Relaxed structures from a DFT study of Al on Ga's site next to interstitial N in GaN (P63mc)

They can include metastable forms, forms that only their symmetry keeps from distorting, and reference structures, such as a clean host or a free molecule. Many lattices were held, and may come from another functional. Learned potentials proposed many of the starting structures, and made any amorphous part.

A supercell with the defect (1 Al, 77 Ga and 79 N atoms, charge +1, net moment 2 μB), relaxed in HSE06:
157
Lattice="11.1438 -2.7574 5.1846 -1.592 -8.2721 10.3692 6.3679 -5.5148 -10.3692" pbc="T T T"
N 8.003 -6.502 -8.434
Ga 6.367 -7.341 -7.772
N 9.553 -7.351 -5.829
N 12.745 -7.352 -5.826
N 6.362 -7.343 -5.823
N 4.727 -4.613 -5.754
Ga 6.371 -9.187 -5.191
Ga 7.957 -6.441 -5.18
Ga 11.146 -6.434 -5.191
Ga 4.766 -6.459 -5.148
N 6.363 -3.676 -3.254
N 6.375 -9.187 -3.237
N 9.549 -9.19 -3.231
N 12.728 -9.19 -3.227
N 15.907 -9.174 -3.223
N 4.772 -6.443 -3.21
N 7.944 -6.43 -3.234
N 11.101 -6.427 -3.24
N 3.175 -3.679 -3.208
Ga 4.783 -10.091 -2.622
Ga 7.961 -10.111 -2.597
Ga 11.136 -10.113 -2.591
Ga 14.307 -10.132 -2.59
Ga 6.364 -7.356 -2.582
Ga 9.527 -7.354 -2.592
Ga 12.655 -7.354 -2.589
Ga 4.776 -4.598 -2.596
Ga 7.949 -4.593 -2.597
Ga 15.635 -7.446 -2.46
N 6.417 -12.896 -0.74
N 4.778 -10.153 -0.649
N 7.955 -10.117 -0.638
N 11.14 -10.111 -0.637
N 14.321 -10.111 -0.637
N 3.182 -7.36 -0.633
N 6.364 -7.371 -0.629
N 9.541 -7.358 -0.639
N 12.718 -7.352 -0.635
N 4.782 -4.603 -0.643
N 7.956 -4.602 -0.645
N 11.135 -4.601 -0.647
N 3.197 -1.85 -0.637
Al 4.85 -11.99 -0.338
Ga 7.979 -11.96 -0.029
Ga 14.326 -11.95 -0.001
Ga 11.155 -11.947 -0.001
Ga 3.188 -9.199 -0.005
Ga 6.36 -9.211 -0.001
Ga 9.547 -9.194 0.001
Ga 12.728 -9.191 0.004
Ga 4.776 -6.438 -0.002
Ga 7.954 -6.438 -0.002
Ga 11.126 -6.435 0.004
Ga 14.286 -6.421 0.042
Ga 3.191 -3.688 -0.007
Ga 6.369 -3.682 -0.002
Ga 9.547 -3.683 -0.008
Ga 1.608 -0.929 -0.028
N 5.198 -12.191 1.524
N 8.044 -11.953 1.935
N 1.562 -6.404 1.95
N 3.198 -3.705 1.946
N 9.554 -3.682 1.947
N 9.568 -14.714 1.952
N 11.18 -11.944 1.953
N 14.335 -11.945 1.953
N 6.355 -9.193 1.964
N 9.543 -9.194 1.956
N 12.733 -9.189 1.957
N 3.129 -9.117 1.952
N 4.779 -6.437 1.955
N 7.966 -6.43 1.953
N 11.138 -6.436 1.956
N 6.376 -3.681 1.953
N 4.319 -11.685 2.278
Ga 6.626 -13.015 2.617
Ga 9.622 -12.877 2.591
Ga 12.755 -12.87 2.594
Ga 7.961 -10.117 2.599
Ga 11.143 -10.108 2.592
Ga 14.319 -10.109 2.601
Ga 9.552 -7.356 2.595
Ga 12.726 -7.355 2.601
Ga 3.148 -7.285 2.589
Ga 6.384 -7.328 2.594
Ga 1.58 -4.573 2.585
Ga 4.79 -4.603 2.593
Ga 7.966 -4.594 2.594
Ga 11.144 -4.598 2.587
Ga 3.226 -1.891 2.588
Ga 6.381 -1.847 2.59
Ga 4.719 -9.818 2.723
N 14.367 -15.603 4.533
N 6.364 -12.864 4.514
N 9.554 -12.867 4.544
N 1.593 -10.112 4.547
N 7.955 -10.108 4.549
N 11.14 -10.111 4.546
N 9.552 -7.35 4.547
N 3.184 -7.34 4.541
N 6.375 -7.343 4.547
N 1.593 -4.581 4.536
N 4.781 -4.591 4.547
N 11.146 -4.588 4.546
N 12.74 -12.87 4.552
N 4.77 -10.058 4.614
N 12.732 -7.352 4.551
N 7.972 -4.582 4.551
Ga 12.745 -14.705 5.178
Ga 4.759 -11.938 5.158
Ga 7.966 -11.94 5.19
Ga 11.145 -11.946 5.187
Ga 3.152 -9.163 5.222
Ga 6.389 -9.168 5.22
Ga 9.553 -9.187 5.185
Ga 12.73 -9.19 5.182
Ga 1.596 -6.416 5.167
Ga 4.78 -6.427 5.186
Ga 7.968 -6.423 5.184
Ga 11.142 -6.429 5.185
Ga 3.187 -3.675 5.185
Ga 6.371 -3.673 5.186
Ga 9.563 -3.657 5.181
N 12.639 -14.695 7.136
N 7.947 -11.944 7.134
N 11.126 -11.94 7.14
N 9.543 -9.185 7.139
N 1.617 -6.424 7.113
N 4.782 -6.433 7.137
N 7.959 -6.436 7.137
N 11.132 -6.413 7.138
N 3.176 -9.187 7.157
N 6.371 -9.187 7.158
Ga 0.048 -7.38 7.696
Ga 9.534 -12.866 7.771
Ga 12.709 -12.853 7.781
Ga 1.591 -10.116 7.786
Ga 4.775 -10.114 7.772
Ga 7.96 -10.108 7.784
Ga 11.131 -10.101 7.776
Ga 6.368 -7.351 7.783
Ga 3.195 -7.348 7.778
Ga 9.551 -7.35 7.778
N 4.781 -10.119 9.725
N 7.963 -10.113 9.736
N 11.145 -10.108 9.732
N 3.203 -7.358 9.727
N 6.373 -7.354 9.732
N 9.554 -7.35 9.734
Ga 11.133 -11.955 10.35
Ga 3.195 -9.197 10.363
Ga 6.367 -9.193 10.361
Ga 9.552 -9.189 10.366
N 11.147 -11.974 12.297
N 6.372 -9.19 12.318
N 9.564 -9.195 12.334
Ga 7.95 -10.122 12.928
